Relaxed surfaces of In12S3P10 (Cmc21)

Miller indices refer to the conventional cell with roughly a = 53.4 Å, b = 7.2 Å, c = 6.8 Å. A slab's termination, or an adsorbate's site, needn't be the most stable one. Unless it was free, the lattice is the bulk crystal's, which may come from another functional.

A (310) slab (48 In, 40 P and 12 S atoms), relaxed in r2SCAN+rVV10 with the first 34 atoms held:
100
Lattice="6.779 0 0 0 28.7847 0 0 0 27.5413" pbc="T T F"
In 3.406 20.046 11.589
P 0.858 20.051 11.601
In 0.013 6.66 11.844
P 4.247 6.665 11.843
P 0.857 9.038 12.163
In 3.402 9.041 12.169
In 6.737 24.794 12.247
S 4.201 24.796 12.276
S 0.907 26.974 12.593
In 0.012 13.801 12.827
P 4.246 13.802 12.836
P 0.857 16.178 13.15
In 3.402 16.179 13.157
In 0.009 2.794 13.408
P 4.235 2.782 13.406
P 0.858 5.17 13.727
In 3.406 5.166 13.715
In 0.016 20.946 13.826
P 4.247 20.941 13.814
P 0.846 23.33 14.135
In 3.398 23.317 14.133
In 0.012 9.933 14.384
P 4.246 9.934 14.391
P 0.856 12.309 14.706
In 3.401 12.311 14.714
S 4.296 27.922 14.949
S 0.812 1.316 15.265
In 3.347 1.318 15.295
In 0.012 17.07 15.373
P 4.246 17.074 15.378
P 0.857 19.446 15.698
In 3.402 19.452 15.697
P 4.247 6.061 15.941
In 0.016 6.066 15.953
P 4.155 18.099 6.935
P 0.773 20.786 7.327
P 4.143 7.131 7.526
In 6.481 18.552 7.66
P 0.773 9.786 7.883
In 3.113 20.151 7.864
In 6.483 7.56 8.215
P 4.121 14.253 8.446
In 3.119 9.192 8.466
S 4.225 25.435 8.516
S 0.759 27.866 8.581
P 4.121 3.296 9.006
In 3.477 16.661 8.955
P 0.881 16.763 9.027
In 6.452 14.56 9.149
In 2.887 27.208 9.383
In 3.486 5.701 9.552
P 0.886 5.772 9.583
In 6.451 3.57 9.735
In 0.063 21.503 9.658
P 4.264 21.505 9.68
S 0.819 23.868 10.05
In 3.356 23.819 10.097
In 0.019 10.497 10.21
P 4.234 10.557 10.285
In 3.429 12.992 10.533
P 0.863 12.889 10.598
In 6.67 28.318 10.828
In 3.398 2.073 11.089
S 4.164 28.455 11.098
P 0.838 1.906 11.202
P 4.228 17.643 11.231
In 0.004 17.677 11.29
In 3.394 8.435 16.251
P 0.838 8.469 16.311
P 4.228 24.206 16.339
S 0.775 26.441 16.443
In 0.009 24.039 16.453
In 3.28 26.579 16.714
P 4.253 13.223 16.943
In 0.04 13.12 17.009
P 0.844 15.555 17.256
In 3.408 15.615 17.331
In 6.746 2.292 17.445
S 4.209 2.244 17.492
In 3.061 22.542 17.806
P 0.875 4.607 17.861
In 3.452 4.609 17.883
P 4.275 20.34 17.958
In 0.096 20.411 17.989
In 6.277 27.689 18.158
In 3.062 11.552 18.392
P 4.271 9.348 18.514
P 0.732 22.815 18.535
In 0.088 9.451 18.586
S 0.835 0.677 19.025
S 4.148 27.03 18.96
P 0.732 11.858 19.095
In 6.509 16.92 19.075
In 3.093 18.552 19.326
In 6.502 5.96 19.677
P 4.163 16.326 19.658
In 3.091 7.56 19.881
P 0.754 18.981 20.015
P 4.162 5.326 20.214
P 0.765 8.013 20.606

A (110) slab (48 In, 40 P and 12 S atoms), relaxed in r2SCAN+rVV10 with the first 42 atoms held:
100
Lattice="6.779 0 0 0 26.9439 0 0 0 28.885" pbc="T T F"
In 6.737 2.033 11.528
S 4.201 2.047 11.555
P 0.857 8.388 11.893
In 3.402 8.382 11.895
In 6.737 25.223 12.032
S 4.201 25.218 12.061
P 0.846 4.238 12.449
In 3.398 4.248 12.441
In 0.016 21.105 12.614
P 4.247 21.103 12.601
S 0.907 0.307 12.905
In 0.012 16.967 13.157
P 4.246 16.97 13.163
P 0.846 23.339 13.501
In 3.398 23.327 13.496
In 0.012 12.834 13.71
P 4.246 12.837 13.718
P 0.857 19.19 14.058
In 3.402 19.195 14.058
In 0.013 8.701 14.268
P 4.247 8.706 14.268
P 0.856 15.058 14.608
In 3.401 15.061 14.617
In 0.009 4.569 14.831
P 4.235 4.557 14.825
P 0.857 10.926 15.163
In 3.402 10.928 15.17
S 4.296 0.645 15.422
P 0.858 6.793 15.725
In 3.406 6.791 15.713
In 0.009 23.648 15.885
P 4.235 23.657 15.877
S 0.812 2.678 16.265
In 3.347 2.672 16.295
In 0.013 19.513 16.431
P 4.247 19.508 16.433
S 0.812 25.849 16.771
In 3.347 25.862 16.798
In 0.012 15.379 16.982
P 4.246 15.378 16.99
P 0.858 21.738 17.334
In 3.406 21.736 17.321
P 4.132 7.689 6.92
P 4.099 3.574 7.462
In 6.466 7.938 7.705
P 0.767 10.17 7.931
In 6.413 3.74 8.242
S 4.174 26.624 8.346
In 3.113 9.45 8.35
In 3.47 5.791 8.515
P 4.094 22.618 8.543
P 0.878 5.881 8.612
In 3.39 1.814 9.147
P 4.098 18.506 9.073
S 0.798 1.767 9.158
In 6.414 22.71 9.304
P 4.109 14.409 9.609
S 0.801 24.846 9.676
In 3.394 24.775 9.681
In 6.423 18.601 9.803
P 0.903 20.744 10.218
In 3.501 20.737 10.153
In 6.445 14.475 10.337
In 0.014 10.282 10.362
P 4.229 10.327 10.449
In 3.5 16.641 10.704
P 0.897 16.636 10.756
In 0.005 6.168 11.034
P 4.229 6.155 10.963
P 0.863 12.503 11.325
In 3.429 12.634 11.284
In 0.039 11.139 17.597
P 4.252 11.271 17.555
P 0.834 17.611 17.92
In 3.388 17.598 17.865
P 4.294 7.147 18.111
In 0.114 7.139 18.179
P 0.837 13.444 18.438
In 3.054 9.302 18.54
In 3.401 13.489 18.525
In 0.009 3.108 18.648
S 4.195 3.042 18.651
In 3.032 5.179 19.026
In 0.004 26.067 19.182
S 4.19 26.126 19.168
P 0.721 9.369 19.275
P 4.284 22.022 19.73
P 0.712 5.263 19.789
In 0.102 22.051 19.787
S 0.784 1.258 19.985
In 3.023 24.163 20.09
P 4.258 17.912 20.281
In 0.073 17.996 20.367
In 6.499 14.332 20.532
In 3.022 20.058 20.69
P 0.702 24.286 20.846
P 4.154 13.613 20.955
In 3.075 15.847 21.179
P 0.703 20.207 21.441
P 0.738 16.096 21.959

A (010) slab (72 In, 60 P and 18 S atoms), relaxed in r2SCAN+rVV10:
150
Lattice="6.779 0 0 0 53.4098 0 0 0 22.7299" pbc="T T F"
P 4.167 20.579 6.839
P 4.167 32.83 6.839
P 4.174 8.165 6.869
P 4.174 12.301 6.876
P 4.171 16.438 6.855
P 4.171 36.972 6.855
P 4.174 41.109 6.876
P 4.174 45.244 6.869
P 4.18 3.973 7.004
P 4.18 49.437 7.004
S 4.172 24.726 7.174
S 4.172 28.684 7.174
S 4.215 0 7.356
In 6.476 8.172 7.687
In 6.477 12.312 7.693
In 6.475 16.459 7.67
In 6.47 20.628 7.667
In 6.47 32.782 7.667
In 6.475 36.95 7.67
In 6.477 41.098 7.693
In 6.476 45.237 7.687
In 6.483 4.021 7.829
In 6.45 24.831 7.777
S 1.147 26.705 7.815
In 6.45 28.579 7.777
In 6.483 49.389 7.829
In 3.547 6.108 8.233
In 3.537 10.232 8.22
In 3.535 14.377 8.208
In 3.532 18.515 8.184
In 3.521 22.604 8.225
In 3.521 30.806 8.225
In 3.532 34.895 8.184
In 3.535 39.033 8.208
In 3.537 43.177 8.22
In 3.547 47.301 8.233
In 3.448 2.01 8.438
P 0.961 6.117 8.416
P 0.946 10.24 8.408
P 0.945 14.389 8.394
P 0.941 18.54 8.362
P 0.925 22.702 8.398
P 0.925 30.708 8.398
P 0.941 34.869 8.362
P 0.945 39.021 8.394
P 0.946 43.17 8.408
P 0.961 47.293 8.416
In 3.448 51.399 8.438
S 0.86 1.955 8.522
S 0.86 51.454 8.522
P 4.328 6.125 10.699
P 4.317 10.24 10.695
P 4.317 14.384 10.682
P 4.319 18.521 10.657
P 4.308 22.679 10.693
S 4.331 26.705 10.666
P 4.308 30.731 10.693
P 4.319 34.889 10.657
P 4.317 39.025 10.682
P 4.317 43.169 10.695
P 4.328 47.285 10.699
In 0.091 14.388 10.844
In 0.094 18.523 10.813
In 0.091 22.637 10.833
In 0.091 30.773 10.833
In 0.094 34.886 10.813
In 0.091 39.021 10.844
In 0.03 1.914 10.928
S 4.265 1.93 10.867
In 0.104 6.116 10.867
In 0.091 10.245 10.858
In 0.091 43.165 10.858
In 0.104 47.293 10.867
In 0.03 51.495 10.928
S 4.265 51.48 10.867
In 3.419 24.79 11.801
In 3.419 28.619 11.801
In 3.481 4.068 11.897
In 3.484 8.181 11.917
In 3.481 12.317 11.886
In 3.481 16.46 11.871
In 3.494 20.588 11.863
S 0.875 24.775 11.863
S 0.875 28.635 11.863
In 3.494 32.821 11.863
In 3.481 36.949 11.871
In 3.481 41.093 11.886
In 3.484 45.228 11.917
In 3.481 49.342 11.897
P 0.919 4.026 12.037
P 0.927 12.32 12.048
P 0.927 16.464 12.035
P 0.939 20.58 12.03
P 0.939 32.83 12.03
P 0.927 36.945 12.035
P 0.927 41.089 12.048
P 0.919 49.384 12.037
S 0.942 0 12.064
P 0.93 8.184 12.072
P 0.93 45.226 12.072
S 4.25 24.75 14.208
S 4.25 28.66 14.208
P 4.314 4.003 14.332
P 4.334 12.316 14.336
P 4.335 16.465 14.322
P 4.35 20.588 14.314
In 0.058 24.695 14.292
In 0.058 28.715 14.292
P 4.35 32.822 14.314
P 4.335 36.945 14.322
P 4.334 41.093 14.336
P 4.314 49.407 14.332
P 4.33 8.164 14.368
P 4.33 45.245 14.368
In 0.132 4.101 14.505
In 0.142 8.19 14.546
In 0.146 12.328 14.521
In 0.147 16.472 14.51
In 0.158 20.596 14.497
In 0.158 32.813 14.497
In 0.147 36.937 14.51
In 0.146 41.082 14.521
In 0.142 45.22 14.546
In 0.132 49.309 14.505
S 4.537 0 14.915
In 3.094 22.684 14.901
In 3.094 30.725 14.901
In 3.061 1.874 14.953
In 3.087 14.393 15.037
In 3.086 18.533 15.043
In 3.086 34.877 15.043
In 3.087 39.017 15.037
In 3.061 51.536 14.953
In 3.08 6.077 15.062
In 3.086 10.245 15.06
In 3.086 43.164 15.06
In 3.08 47.332 15.062
S 0.826 26.705 15.374
S 0.783 1.979 15.556
S 0.783 51.431 15.556
P 0.791 22.732 15.726
P 0.791 30.678 15.726
P 0.778 6.126 15.891
P 0.782 10.267 15.875
P 0.785 14.404 15.854
P 0.784 18.539 15.86
P 0.784 34.87 15.86
P 0.785 39.006 15.854
P 0.782 43.143 15.875
P 0.778 47.284 15.891
